Relaxed crystal structures

AuCd (Cmcm), relaxed in r2SCAN:
{"group": "Cmcm", "cell": {"a": 3.136, "b": 10.943, "c": 4.514}, "sites": [["Au", "4c", 0, 0.0809, 0.25], ["Cd", "4c", 0, 0.341, 0.25]]}

AuCd (P63/mmc), relaxed in r2SCAN:
{"group": "P6_3/mmc", "cell": {"a": 3.063, "c": 9.291}, "sites": [["Cd", "2a", 0, 0, 0], ["Au", "2c", "1/3", "2/3", 0.25]]}

AuCd (Fm-3m), relaxed in r2SCAN:
{"group": "Fm-3m", "cell": {"a": 5.583}, "sites": [["Au", "4a", 0, 0, 0], ["Cd", "4b", 0.5, 0.5, 0.5]]}
